Relaxed structures from a DFT study of the reaction Si-H + NH3 → Si-NH2 + H2 of one molecule with one Si-H bond in hydrogenated amorphous silicon carbonitride (SiCN:H) with 39% H (modelled as Si36N22C28H54)

They can include metastable forms, forms that only their symmetry keeps from distorting, and reference structures, such as a clean host or a free molecule. Many lattices were held, and may come from another functional. Learned potentials proposed many of the starting structures, and made any amorphous part.

A cell of the film with the gas or its products, at a minimum along the reaction's path (28 C, 57 H, 23 N and 36 Si atoms), relaxed in r2SCAN+rVV10:
144
Lattice="11.2505 -0.0813 -0.3651 -0.0861 11.3931 0.3412 -0.3669 0.3356 11.7494" pbc="T T T"
Si 7.034 0.349 -0.056
H 9.226 2.771 0.053
C 9.505 3.833 0.069
Si 10.968 7.991 0.139
H 3.566 0.768 0.251
H 6.012 1.369 0.302
H 0.159 5.836 0.304
Si 4.016 6.268 0.364
Si 2.529 8.624 0.373
Si 5.432 8.948 0.393
H 9.268 9.562 0.471
N 9.473 8.598 0.706
Si 8.157 7.468 0.948
N 0.997 9.217 0.883
H 9.602 4.139 1.112
N -0.013 6.431 1.115
N 2.625 7.048 1.056
N 3.92 9.371 1.184
H 6.051 5.135 1.287
C 5.192 5.651 1.731
C 6.616 8.302 1.668
H 8.826 11.142 1.756
C 7.744 11.271 1.882
H 9.664 6.17 2.06
H 7.718 0.739 2.215
Si 1.352 6.641 2.157
H 4.623 4.894 2.288
N 8.735 6.529 2.301
Si 0.932 9.493 2.576
H 9.325 9.313 2.798
Si 7.104 9.751 2.79
H -0.054 10.566 2.805
Si 5.751 7.046 2.873
H 10.982 4.591 3.008
Si 3.948 9.251 2.956
N 0.544 7.904 3.131
H 2.149 1.019 3.251
N 2.138 5.626 3.28
H 10.196 0.844 3.447
H 4.026 3.089 3.405
N 2.412 9.857 3.407
H 5.28 11.292 3.493
H 9.398 4.116 3.606
N 4.222 7.608 3.611
C 5.436 10.209 3.612
H 1.765 4.764 3.674
C 8.651 9.187 3.665
C 10.464 4.159 3.866
Si 8.603 7.319 3.872
H 10.811 3.13 3.986
H 5.292 2.119 4.211
N 6.922 6.955 4.178
C 1.944 0.848 4.312
H 8.668 1.108 4.295
C 9.641 0.621 4.366
C 4.416 2.756 4.376
H 0.945 1.248 4.501
Si 3.068 6.557 4.451
H 6.077 4.892 4.616
H 5.449 10.002 4.692
Si 0.337 7.938 4.844
Si 9.58 10.154 4.934
Si 1.83 10.445 4.947
H 6.916 0.104 5.09
H 6.546 6.883 5.119
C 10.035 6.941 5.135
H 10.18 1.095 5.199
Si 3.04 1.936 5.293
C 0.124 9.762 5.339
Si 4.986 4.245 5.353
Si 10.534 5.154 5.442
N 1.921 7.443 5.415
N 6.87 1.007 5.562
N 1.928 3.207 5.595
N 3.648 5.372 5.591
H 1.02 2.844 5.881
H 5.994 0.973 6.086
H 8.289 4.502 6.126
H 7.614 0.985 6.26
Si 2.329 4.583 6.512
C 9.284 4.444 6.591
H 7.937 9.275 6.566
C 9.018 9.492 6.613
C 2.449 9.954 6.636
N 0.768 5.231 6.733
N 3.643 1.307 6.843
H 6.45 2.985 6.757
H 9.5 3.381 6.783
H 5.027 10.556 6.778
Si 9.907 7.818 6.852
C 5.606 3.642 7.02
Si 2.133 8.054 7.011
H 6.79 6.028 7.094
Si 0.651 9.959 7.161
Si 3.746 10.943 7.433
H 0.693 5.926 7.481
H 8.993 0.569 7.622
H 4.273 7.43 7.66
C 0.442 8.197 7.825
Si 4.261 2.654 7.857
H 6.399 8.349 7.978
Si 6.366 4.984 8.085
Si 9.347 10.539 8.12
C 3.049 4.103 8.163
N 9.029 7.015 8.159
C 3.333 7.396 8.231
Si 9.259 5.268 8.256
H 6.41 11.141 8.473
H 2.173 3.749 8.733
C -0.035 10.649 8.762
N 6.059 8.556 8.918
H 6.068 1.723 9.047
H 10.552 4.989 8.957
H 8.012 3.411 9.107
C 7.837 4.497 9.134
Si 3.615 5.659 9.096
N 3.815 10.425 9.087
N 5.35 5.793 9.228
H 0.298 11.602 9.186
C 5.011 1.824 9.323
Si 0.47 8.932 9.542
Si 6.633 10.108 9.512
Si 3.521 8.719 9.585
C 8.448 9.768 9.558
Si 8.875 7.911 9.685
Si 5.946 7.224 10.044
H 4.985 2.53 10.165
N 10.543 8.111 10.199
Si 4.257 11.591 10.308
N 1.987 8.903 10.394
H 8.959 10.244 10.402
H 2.495 1.677 10.479
H 7.661 1.342 10.791
Si 7.761 5.056 10.915
H 1.91 5.354 10.904
C 3.007 5.37 10.854
C 7.655 6.971 10.912
C 2.89 0.791 10.998
C 4.536 7.915 11.02
H 3.343 4.341 11.055
C 5.741 10.691 11.098
H 10.113 4.25 11.329
H 1.979 11.479 11.445
H 6.517 4.545 11.551

A cell of the film with the gas or its products, at a minimum along the reaction's path (28 C, 57 H, 23 N and 36 Si atoms), relaxed in r2SCAN+rVV10:
144
Lattice="11.2505 -0.0813 -0.3651 -0.0861 11.3931 0.3412 -0.3669 0.3356 11.7494" pbc="T T T"
Si 6.937 0.346 -0.152
H 9.177 2.756 -0.046
C 9.455 3.819 -0.037
Si 10.903 7.983 0.04
H 3.463 0.741 0.132
H 0.094 5.826 0.217
H 5.876 1.308 0.257
Si 3.946 6.262 0.261
Si 2.466 8.62 0.27
Si 5.366 8.94 0.289
H 9.2 9.544 0.349
N 9.409 8.588 0.61
N 11.173 6.344 0.659
Si 8.093 7.457 0.848
N 0.934 9.211 0.781
H 9.561 4.131 1.003
N 2.559 7.044 0.955
N 3.856 9.368 1.083
H 5.977 5.124 1.192
C 5.118 5.645 1.632
C 6.551 8.294 1.563
H 8.769 11.11 1.599
C 7.692 11.253 1.757
H 9.599 6.165 1.963
H 7.695 0.723 2.09
Si 1.288 6.643 2.061
H 4.543 4.894 2.192
N 8.668 6.519 2.203
Si 0.867 9.497 2.472
H 9.264 9.306 2.717
Si 7.042 9.748 2.682
H -0.122 10.568 2.698
Si 5.683 7.044 2.768
H 10.95 4.545 2.912
Si 3.884 9.262 2.857
N 0.483 7.909 3.034
H 2.005 1.052 3.167
N 2.078 5.63 3.183
H 4.111 2.938 3.294
N 2.344 9.872 3.306
H 5.219 11.307 3.304
H 9.669 0.946 3.372
H 9.331 4.158 3.478
N 4.159 7.617 3.512
C 5.375 10.233 3.487
H 1.72 4.76 3.575
C 8.576 9.175 3.573
C 10.392 4.153 3.764
Si 8.532 7.311 3.772
H 10.683 3.109 3.903
N 6.852 6.932 4.076
C 1.829 0.858 4.23
H 5.252 2.001 4.288
C 4.392 2.683 4.325
Si 3.009 6.562 4.349
C 9.335 0.599 4.355
H 8.286 0.896 4.482
H 0.823 1.233 4.45
H 6.018 4.858 4.511
H 5.407 10.099 4.578
Si 0.268 7.946 4.746
Si 1.751 10.452 4.846
Si 9.477 10.138 4.864
H 6.465 6.912 5.014
C 9.971 6.943 5.033
H 9.915 1.129 5.119
Si 2.945 1.933 5.206
C 0.04 9.778 5.245
Si 4.924 4.224 5.258
Si 10.467 5.162 5.333
N 1.856 7.444 5.314
N 1.863 3.24 5.45
N 3.597 5.367 5.483
H 0.938 2.895 5.696
H 8.207 4.558 6.002
Si 2.263 4.592 6.402
C 9.198 4.46 6.468
H 7.867 9.258 6.504
C 8.948 9.478 6.545
C 2.387 9.957 6.527
H 9.385 3.388 6.626
N 0.697 5.229 6.629
H 4.981 10.679 6.642
H 6.36 2.915 6.683
N 3.497 1.321 6.773
Si 9.843 7.811 6.763
C 5.534 3.609 6.925
Si 2.07 8.057 6.909
H 6.715 5.999 6.996
Si 0.584 9.962 7.066
H 8.024 1.124 7.333
Si 3.679 10.966 7.321
H 0.622 5.925 7.376
H 9.644 1.499 7.452
H 4.212 7.422 7.556
N 8.925 0.828 7.694
C 0.381 8.194 7.724
Si 4.166 2.646 7.766
H 6.339 8.327 7.881
Si 6.3 4.957 7.993
C 2.972 4.107 8.056
N 8.973 6.991 8.065
C 3.27 7.39 8.125
Si 9.278 10.548 8.05
Si 9.191 5.247 8.151
H 6.334 11.11 8.36
H 2.09 3.759 8.621
C -0.102 10.641 8.671
H 10.487 4.942 8.835
N 5.985 8.537 8.816
H 5.988 1.729 8.956
H 7.954 3.388 9.014
C 7.773 4.474 9.036
Si 3.544 5.656 8.992
N 3.758 10.417 8.965
N 5.281 5.773 9.13
H 0.232 11.588 9.107
C 4.929 1.819 9.228
Si 0.407 8.927 9.444
Si 6.568 10.088 9.409
Si 3.461 8.713 9.476
C 8.377 9.732 9.458
Si 8.812 7.89 9.589
Si 5.88 7.207 9.945
H 4.896 2.516 10.076
N 10.482 8.097 10.101
Si 4.185 11.577 10.198
N 1.929 8.901 10.291
H 8.878 10.224 10.297
H 2.408 1.649 10.351
H 10.092 0.834 10.712
H 7.516 1.407 10.701
C 2.931 5.368 10.749
Si 7.702 5.036 10.817
H 1.833 5.361 10.798
C 7.59 6.95 10.814
C 2.802 0.765 10.874
H 3.259 4.336 10.949
C 4.47 7.905 10.918
C 5.67 10.681 10.989
H 10.597 0.409 11.065
H 10.058 4.235 11.214
H 1.894 11.448 11.307
H 6.462 4.52 11.458

A cell of the film after the reaction, with the volatile product taken out (28 C, 55 H, 23 N and 36 Si atoms), relaxed in r2SCAN+rVV10:
142
Lattice="11.2505 -0.0813 -0.3651 -0.0861 11.3931 0.3412 -0.3669 0.3356 11.7494" pbc="T T T"
Si 6.951 0.343 -0.158
H 9.19 2.755 -0.066
C 9.458 3.82 -0.042
Si 10.902 7.981 0.042
H 3.477 0.746 0.136
H 5.902 1.323 0.242
H 0.094 5.826 0.22
Si 3.945 6.264 0.261
Si 2.463 8.622 0.272
Si 5.365 8.94 0.29
H 9.193 9.538 0.347
N 9.407 8.584 0.61
N 11.172 6.344 0.662
Si 8.091 7.454 0.849
N 0.93 9.213 0.781
H 9.561 4.122 1
N 2.557 7.046 0.956
N 3.854 9.368 1.084
H 5.975 5.124 1.193
C 5.116 5.646 1.632
C 6.549 8.293 1.565
H 8.771 11.106 1.608
C 7.694 11.251 1.758
H 9.597 6.162 1.965
H 7.694 0.721 2.09
Si 1.288 6.643 2.063
H 4.54 4.894 2.191
N 8.666 6.516 2.205
Si 0.865 9.5 2.472
H 9.263 9.303 2.718
Si 7.041 9.746 2.683
H -0.125 10.568 2.703
Si 5.681 7.044 2.77
H 10.95 4.543 2.913
Si 3.883 9.263 2.858
N 0.483 7.911 3.035
H 1.994 1.055 3.17
N 2.078 5.63 3.185
H 4.118 2.932 3.295
N 2.343 9.874 3.307
H 5.22 11.308 3.304
H 9.658 0.938 3.362
H 9.331 4.157 3.48
N 4.158 7.618 3.513
C 5.374 10.233 3.487
H 1.722 4.76 3.576
C 8.575 9.174 3.574
C 10.393 4.152 3.765
Si 8.53 7.31 3.774
H 10.683 3.108 3.905
N 6.85 6.931 4.077
C 1.825 0.859 4.234
H 5.255 1.999 4.297
C 4.394 2.681 4.327
C 9.335 0.598 4.352
Si 3.008 6.563 4.351
H 8.289 0.9 4.491
H 0.821 1.231 4.463
H 6.018 4.857 4.51
H 5.405 10.101 4.578
Si 0.268 7.946 4.747
Si 1.749 10.452 4.847
Si 9.476 10.137 4.865
H 6.464 6.912 5.016
C 9.971 6.942 5.034
H 9.928 1.132 5.103
Si 2.944 1.933 5.207
C 0.039 9.778 5.247
Si 4.925 4.224 5.258
Si 10.468 5.161 5.334
N 1.855 7.444 5.316
N 1.864 3.242 5.449
N 3.598 5.368 5.484
H 0.938 2.899 5.691
H 8.207 4.561 6.003
Si 2.264 4.593 6.403
C 9.198 4.461 6.47
H 7.865 9.256 6.504
C 8.947 9.475 6.544
C 2.386 9.958 6.53
H 9.383 3.39 6.63
N 0.697 5.228 6.63
H 4.98 10.68 6.644
H 6.361 2.917 6.684
N 3.496 1.322 6.775
Si 9.842 7.811 6.764
C 5.535 3.61 6.926
Si 2.07 8.058 6.911
H 6.714 6 6.997
Si 0.583 9.963 7.069
H 8.001 1.105 7.329
Si 3.678 10.967 7.322
H 9.62 1.486 7.374
H 0.621 5.922 7.38
H 4.212 7.425 7.559
N 8.913 0.825 7.672
C 0.38 8.195 7.726
Si 4.167 2.647 7.767
H 6.346 8.327 7.883
Si 6.3 4.958 7.994
Si 9.274 10.548 8.046
C 2.973 4.107 8.056
N 8.972 6.993 8.067
C 3.269 7.392 8.127
Si 9.19 5.25 8.153
H 6.332 11.109 8.362
H 2.091 3.76 8.622
C -0.107 10.642 8.671
H 10.487 4.945 8.836
N 5.992 8.536 8.817
H 5.991 1.728 8.953
H 7.954 3.388 9.014
C 7.772 4.474 9.035
Si 3.544 5.658 8.993
N 3.759 10.417 8.967
N 5.28 5.774 9.13
H 0.225 11.589 9.111
C 4.932 1.818 9.227
Si 0.404 8.926 9.445
Si 6.569 10.089 9.412
Si 3.458 8.715 9.478
C 8.379 9.738 9.462
Si 8.811 7.892 9.592
Si 5.88 7.207 9.946
H 4.901 2.516 10.075
N 10.481 8.095 10.103
Si 4.187 11.578 10.2
N 1.926 8.902 10.292
H 8.886 10.234 10.296
H 2.417 1.656 10.359
H 7.544 1.382 10.693
C 2.931 5.369 10.749
Si 7.701 5.036 10.817
H 1.833 5.362 10.797
C 7.589 6.95 10.815
C 2.809 0.77 10.88
H 3.259 4.337 10.95
C 4.469 7.907 10.918
C 5.671 10.681 10.991
H 10.061 4.25 11.209
H 1.897 11.458 11.319
H 6.463 4.518 11.46

A cell of the film after the reaction, with the volatile product taken out (28 C, 55 H, 23 N and 36 Si atoms), relaxed in r2SCAN+rVV10:
142
Lattice="11.2505 -0.0813 -0.3651 -0.0861 11.3931 0.3412 -0.3669 0.3356 11.7494" pbc="T T T"
Si 6.977 0.331 -0.179
H 9.16 2.756 -0.041
C 9.441 3.819 -0.033
Si 10.904 7.979 0.038
H 3.496 0.756 0.133
H 5.959 1.351 0.196
H 0.099 5.826 0.215
Si 3.945 6.264 0.257
Si 2.464 8.622 0.268
Si 5.366 8.939 0.285
H 9.198 9.541 0.357
N 9.408 8.581 0.605
N 11.174 6.341 0.659
Si 8.091 7.453 0.846
N 0.931 9.213 0.777
H 9.541 4.132 1.007
N 2.557 7.046 0.952
N 3.856 9.369 1.078
H 5.974 5.124 1.192
C 5.115 5.647 1.629
C 6.55 8.292 1.559
H 8.783 11.1 1.611
C 7.704 11.247 1.746
H 9.594 6.157 1.962
H 7.699 0.721 2.071
Si 1.289 6.643 2.06
H 4.537 4.897 2.189
N 8.664 6.513 2.2
Si 0.866 9.5 2.469
H 9.264 9.294 2.71
Si 7.044 9.746 2.676
H -0.126 10.568 2.697
Si 5.68 7.045 2.766
H 10.95 4.545 2.916
Si 3.884 9.266 2.853
N 0.483 7.912 3.031
H 1.961 1.068 3.175
N 2.079 5.631 3.181
H 9.692 0.94 3.336
H 4.104 2.938 3.29
N 2.344 9.88 3.301
H 5.222 11.311 3.291
H 9.331 4.163 3.483
N 4.157 7.622 3.508
C 5.377 10.237 3.478
H 1.719 4.764 3.577
C 8.576 9.169 3.566
C 10.392 4.154 3.768
Si 8.529 7.307 3.77
H 10.677 3.11 3.91
N 6.848 6.931 4.073
C 1.812 0.861 4.239
C 9.33 0.601 4.312
H 5.244 2 4.285
C 4.384 2.683 4.321
Si 3.008 6.566 4.348
H 8.273 0.886 4.4
H 0.809 1.224 4.49
H 6.015 4.855 4.5
H 5.409 10.11 4.57
Si 0.266 7.947 4.744
Si 9.477 10.148 4.847
Si 1.748 10.454 4.844
H 6.461 6.909 5.011
C 9.967 6.942 5.032
H 9.864 1.139 5.102
Si 2.936 1.936 5.205
C 0.038 9.779 5.243
Si 4.922 4.224 5.251
Si 10.467 5.16 5.339
N 1.855 7.448 5.311
N 1.858 3.244 5.452
N 3.597 5.37 5.481
H 0.935 2.899 5.707
H 8.22 4.521 6.016
Si 2.263 4.596 6.401
C 9.214 4.444 6.481
H 7.862 9.269 6.494
C 8.943 9.491 6.532
C 2.385 9.96 6.526
H 9.424 3.377 6.648
N 0.701 5.238 6.63
H 4.98 10.68 6.639
H 6.363 2.921 6.674
N 3.496 1.324 6.77
Si 9.839 7.818 6.756
C 5.536 3.611 6.918
Si 2.067 8.06 6.906
H 6.718 6.002 6.987
Si 0.581 9.967 7.066
H 7.999 1.074 7.3
Si 3.677 10.969 7.318
H 0.627 5.937 7.376
N 8.969 0.837 7.491
H 4.209 7.426 7.553
C 0.377 8.198 7.721
Si 4.169 2.648 7.759
H 6.348 8.32 7.875
Si 6.299 4.962 7.984
Si 9.285 10.555 8.027
C 2.975 4.108 8.053
Si 9.193 5.254 8.149
N 8.969 6.999 8.06
C 3.267 7.393 8.122
H 9.326 1.461 8.211
H 6.332 11.106 8.355
H 2.093 3.759 8.616
C -0.1 10.637 8.678
N 5.996 8.533 8.809
H 5.994 1.725 8.939
H 10.484 4.96 8.851
H 7.938 3.394 9.012
C 7.77 4.482 9.032
Si 3.544 5.658 8.988
N 3.76 10.417 8.963
N 5.28 5.775 9.122
H 0.236 11.59 9.102
C 4.937 1.818 9.218
Si 0.406 8.924 9.443
Si 6.572 10.084 9.402
Si 3.458 8.715 9.473
C 8.385 9.744 9.453
Si 8.813 7.896 9.587
Si 5.88 7.207 9.94
H 4.91 2.517 10.065
N 10.483 8.091 10.1
Si 4.193 11.578 10.193
N 1.928 8.9 10.289
H 8.89 10.227 10.298
H 2.427 1.659 10.357
H 7.593 1.332 10.661
C 2.933 5.369 10.745
Si 7.694 5.041 10.814
H 1.835 5.357 10.794
C 7.589 6.953 10.81
C 2.822 0.775 10.88
H 3.265 4.338 10.945
C 4.47 7.907 10.912
C 5.676 10.678 10.982
H 10.047 4.234 11.224
H 1.911 11.463 11.328
H 6.451 4.527 11.45
